Relaxed surfaces of LiPd3H4 (Pm-3m)

Miller indices refer to the conventional cell with roughly a = 4.0 Å. A slab's termination, or an adsorbate's site, needn't be the most stable one. Unless it was free, the lattice is the bulk crystal's, which may come from another functional.

A (111) slab (20 H, 5 Li and 15 Pd atoms), relaxed in r2SCAN with the first 12 atoms held:
40
Lattice="5.711 0 0 2.8555 4.9459 0 0 0 25.9375" pbc="T T F"
H 1.428 0.824 11.803
H 4.283 0.824 11.803
H 2.855 3.297 11.803
H 5.711 3.297 11.803
Li 0 0 12.969
Pd 2.855 0 12.969
Pd 1.428 2.473 12.969
Pd 4.283 2.473 12.969
H 2.855 1.649 14.134
H 5.711 1.649 14.134
H 4.283 4.122 14.134
H 7.139 4.122 14.134
H 5.711 1.237 7.345
H 2.855 1.596 7.416
Li 5.711 3.18 7.947
Pd 1.432 0.728 8.256
Pd 4.279 0.728 8.256
Pd 2.855 3.122 8.454
H 2.855 0.074 9.092
H 2.855 4.785 9.096
H 4.365 2.651 9.652
H 7.057 2.651 9.652
Li 2.855 1.604 10.598
Pd 5.711 1.701 10.61
Pd 4.271 4.145 10.678
Pd 7.151 4.145 10.678
Pd 2.855 3.31 15.242
Pd 1.425 0.821 15.255
Pd 4.286 0.821 15.255
Li 5.711 3.258 15.467
H 2.855 4.904 16.163
H 5.711 4.776 16.855
H 4.435 2.523 17.008
H 6.987 2.523 17.008
Pd 4.251 4.136 17.626
Pd 7.171 4.136 17.626
Pd 5.711 1.59 17.791
Li 2.855 1.588 18.142
H 1.14 0.613 18.656
H 4.571 0.613 18.656

A (111) slab (20 H, 5 Li and 15 Pd atoms), relaxed in r2SCAN with the first 16 atoms held:
40
Lattice="5.711 0 0 2.8555 4.9459 0 0 0 24.7717" pbc="T T F"
Li 2.855 1.649 10.637
Pd 5.711 1.649 10.637
Pd 4.283 4.122 10.637
Pd 7.139 4.122 10.637
H 1.428 0.824 11.803
H 4.283 0.824 11.803
H 2.855 3.297 11.803
H 5.711 3.297 11.803
Li 0 0 12.969
Pd 2.855 0 12.969
Pd 1.428 2.473 12.969
Pd 4.283 2.473 12.969
H 2.855 1.649 14.134
H 5.711 1.649 14.134
H 4.283 4.122 14.134
H 7.139 4.122 14.134
H 5.711 1.369 7.41
H 2.855 1.649 7.374
H 4.041 4.261 7.41
H 7.381 4.261 7.41
Li 5.711 3.297 7.932
Pd 1.436 0.829 8.256
Pd 4.275 0.829 8.256
Pd 2.855 3.288 8.256
H 2.855 0.092 9.175
H 1.508 2.427 9.175
H 4.203 2.427 9.175
H 0 0 9.748
Pd 1.426 0.823 15.241
Pd 4.285 0.823 15.241
Pd 2.855 3.3 15.241
Li 5.711 3.297 15.341
H 4.391 2.535 16.761
H 7.031 2.535 16.761
H 5.711 4.822 16.761
Pd 5.711 1.625 17.526
Pd 4.263 4.133 17.526
Pd 7.159 4.133 17.526
Li 2.855 1.649 17.853
H 0 0 18.336

A (100) slab (12 H, 3 Li and 9 Pd atoms), relaxed in r2SCAN with the first 8 atoms held:
24
Lattice="4.0383 0 0 0 4.0383 0 0 0 24.3757" pbc="T T F"
H 0 0 11.178
Pd 2.019 0 11.178
Pd 0 2.019 11.178
H 2.019 2.019 11.178
Li 0 0 13.197
H 2.019 0 13.197
H 0 2.019 13.197
Pd 2.019 2.019 13.197
H 0 0 7.093
H 2.019 2.019 7.078
Pd 2.019 0 7.25
Pd 0 2.019 7.25
Li 0 0 9.1
H 2.019 0 9.161
H 0 2.019 9.161
Pd 2.019 2.019 9.204
H 2.019 2.019 15.094
H 0 0 15.203
Pd 2.019 0 15.207
Pd 0 2.019 15.207
H 2.019 0 17.226
H 0 2.019 17.226
Pd 2.019 2.019 17.189
Li 0 0 17.347

A (211) slab (28 H, 7 Li and 21 Pd atoms), relaxed in r2SCAN with the first 24 atoms held:
56
Lattice="5.711 0 0 0 6.9945 0 0 0 26.6446" pbc="T T F"
Pd 1.428 0 11.262
Pd 4.283 0 11.262
H 1.428 3.497 11.262
H 4.283 3.497 11.262
Pd 0 2.331 12.086
Li 2.855 2.331 12.086
H 0 5.829 12.086
H 2.855 5.829 12.086
H 1.428 1.166 12.91
H 4.283 1.166 12.91
Pd 1.428 4.663 12.91
Pd 4.283 4.663 12.91
Li 0 0 13.734
Pd 2.855 0 13.734
H 0 3.497 13.734
H 2.855 3.497 13.734
Pd 1.428 2.331 14.559
Pd 4.283 2.331 14.559
H 1.428 5.829 14.559
H 4.283 5.829 14.559
H 0 1.166 15.383
H 2.855 1.166 15.383
Pd 0 4.663 15.383
Li 2.855 4.663 15.383
H 5.708 5.769 7.479
H 4.604 1.277 8.154
Pd 1.371 4.737 8.199
Pd 4.272 4.802 8.157
Li 2.874 0.157 8.4
H 2.824 3.717 8.576
Pd 0.016 0.079 8.77
H 0.063 3.288 8.794
H 1.316 6.022 9.409
Pd 4.312 2.344 9.512
Pd 1.439 2.33 9.623
H 4.087 5.727 9.645
H 2.878 1.392 10.147
H 0.147 1.08 10.351
Li 0.002 4.676 10.409
Pd 2.878 4.612 10.521
Pd 1.432 0.001 16.148
Pd 4.299 6.983 16.125
H 1.681 3.35 16.701
H 0.07 5.836 16.739
H 4.098 3.409 16.902
Pd 2.898 2.174 17.173
Li 0.031 2.345 17.307
H 2.916 5.417 17.426
H 4.278 1.021 17.752
Pd 1.432 4.639 17.847
H 1.386 0.953 17.931
Pd 4.362 4.651 18.025
Pd 0.045 6.961 18.533
H 0.067 3.874 18.664
Li 2.919 6.862 18.848
H 4.617 5.869 19.336

A (221) slab (32 H, 8 Li and 24 Pd atoms), relaxed in r2SCAN with the first 24 atoms held:
64
Lattice="5.711 0 0 2.8555 8.5665 0 0 0 25.7218" pbc="T T F"
Pd 1.428 0.476 11.178
Pd 4.283 0.476 11.178
H 2.855 4.759 11.178
H 5.711 4.759 11.178
H 1.428 2.38 11.851
H 4.283 2.38 11.851
Li 2.855 6.663 11.851
Pd 5.711 6.663 11.851
H 0 0 12.524
H 2.855 0 12.524
Pd 1.428 4.283 12.524
Pd 4.283 4.283 12.524
Pd 2.855 1.904 13.197
Li 5.711 1.904 13.197
H 4.283 6.187 13.197
H 7.139 6.187 13.197
H 2.855 3.807 13.87
H 5.711 3.807 13.87
Pd 4.283 8.091 13.87
Pd 7.139 8.091 13.87
H 1.428 1.428 14.543
H 4.283 1.428 14.543
Pd 2.855 5.711 14.543
Li 5.711 5.711 14.543
H 5.711 1.555 7.406
H 2.855 1.966 7.396
Li 5.712 3.572 7.741
Pd 2.855 3.643 8.105
Pd 1.427 1.315 8.435
Pd 4.284 1.316 8.435
H 2.855 5.482 8.591
H 5.711 5.554 8.794
Li 5.711 7.563 8.919
H 1.354 3.48 9.266
H 4.357 3.481 9.265
Pd 2.856 7.552 9.282
H 5.711 0.758 9.484
H 2.855 0.928 9.474
Pd 4.3 5.258 9.802
Pd 7.121 5.258 9.802
H 4.28 7.09 10.428
H 7.14 7.092 10.431
Li 2.856 2.77 10.514
Pd 5.711 2.872 10.504
Pd 1.413 3.316 15.163
Pd 4.299 3.319 15.162
H 2.851 7.546 15.174
H 5.703 7.544 15.533
Pd 5.709 0.912 15.855
Li 2.851 0.932 16.006
H 5.711 2.81 16.233
H 4.456 5.496 16.525
H 6.956 5.5 16.532
Pd 4.27 7.199 16.577
Pd 7.141 7.203 16.576
H 2.848 2.688 16.987
H 1.287 0.59 17.208
H 4.414 0.59 17.206
Pd 5.706 4.721 17.446
Li 2.85 4.74 17.681
Pd 1.369 2.309 17.8
Pd 4.33 2.308 17.797
H 4.515 3.911 18.49
H 6.897 3.912 18.491
